Relaxed point defects in InGaSb2 (P-4m2)

Each is one defect in a periodic cell, named by the atoms that it adds and removes. Nearby atoms may have rearranged, and its site needn't be the most stable one. Unless it was free, the lattice is the bulk crystal's, which may come from another functional.

As in place of one Sb atom (AsGa24In24Sb47), relaxed in r2SCAN+rVV10:
96
Lattice="0 8.9094 12.6927 8.9094 -13.3641 0 8.9094 13.3641 0" pbc="T T T"
In 4.456 -4.459 0.002
In 13.365 -4.455 0.004
In 13.365 0.009 0.001
In 8.91 4.462 0.002
In 8.91 8.933 0.002
In 8.911 -13.25 0.084
In 8.913 -9.021 0.087
As 8.907 -11.137 1.701
Sb 8.911 -6.724 1.692
Sb 4.453 -2.231 1.69
Sb 8.911 -2.247 1.686
Sb 13.37 -2.225 1.691
Sb 4.415 2.228 1.691
Sb 8.91 2.226 1.691
Sb 13.404 2.23 1.694
Sb 4.454 6.677 1.695
Sb 8.913 6.696 1.693
Sb 13.371 6.677 1.694
Sb 8.912 11.174 1.688
Ga 2.107 2.226 3.096
Ga 15.71 2.231 3.101
Ga 6.688 -6.682 3.178
Ga 11.134 -6.683 3.178
Ga 6.682 -2.233 3.171
Ga 11.139 -2.231 3.171
Ga 6.661 2.223 3.171
Ga 11.155 2.227 3.175
Ga 6.682 6.682 3.176
Ga 11.141 6.682 3.176
Ga 6.689 11.133 3.174
Ga 11.134 11.133 3.174
Sb 2.201 0.016 4.615
Sb 6.681 -0.006 4.645
Sb 11.139 -0.004 4.645
Sb 15.617 0.015 4.616
Sb 2.208 4.433 4.622
Sb 15.618 4.438 4.625
Sb 6.676 4.452 4.649
Sb 6.684 -4.456 4.652
Sb 11.14 -4.455 4.652
Sb 11.141 4.455 4.652
Sb 6.682 8.908 4.653
Sb 11.138 8.908 4.653
In 8.912 -4.452 6.349
In 4.435 0.01 6.323
In 8.909 -0.002 6.343
In 13.384 0.013 6.324
In 4.437 4.438 6.34
In 8.908 4.445 6.346
In 13.384 4.441 6.338
In 8.91 8.909 6.349
In 8.91 13.359 6.346
In 0.004 4.463 6.352
In 4.455 8.911 6.353
In 13.366 8.91 6.35
Sb 8.911 -6.676 8.042
Sb 8.912 -2.227 8.041
Sb 4.465 2.212 8.049
Sb 8.911 2.217 8.038
Sb 13.36 2.216 8.048
Sb 4.437 6.676 8.041
Sb 8.913 6.675 8.032
Sb 13.389 6.677 8.04
Sb 4.462 11.148 8.029
Sb 8.912 11.134 8.039
Sb 13.362 11.146 8.028
Sb 8.913 15.59 8.034
Ga 6.679 -2.222 9.52
Ga 11.143 -2.223 9.521
Ga 6.696 2.209 9.539
Ga 11.127 2.213 9.536
Ga 2.214 6.695 9.543
Ga 6.681 6.672 9.51
Ga 11.145 6.674 9.511
Ga 15.607 6.699 9.546
Ga 6.684 11.136 9.519
Ga 11.139 11.137 9.519
Ga 6.685 15.591 9.519
Ga 11.138 15.591 9.52
Sb 6.708 -0.02 11.026
Sb 11.116 -0.018 11.021
Sb 6.682 4.448 10.995
Sb 2.229 4.454 10.998
Sb 11.141 4.451 10.995
Sb 15.592 4.454 10.998
Sb 2.209 8.93 11.02
Sb 6.683 8.901 10.986
Sb 11.143 8.903 10.988
Sb 15.612 8.936 11.022
Sb 6.684 13.363 10.995
Sb 11.137 13.363 10.996
In 8.911 4.426 12.691
In 4.459 8.909 12.689
In 8.912 8.902 12.689
In 4.455 13.362 12.69
In 13.366 13.363 12.69
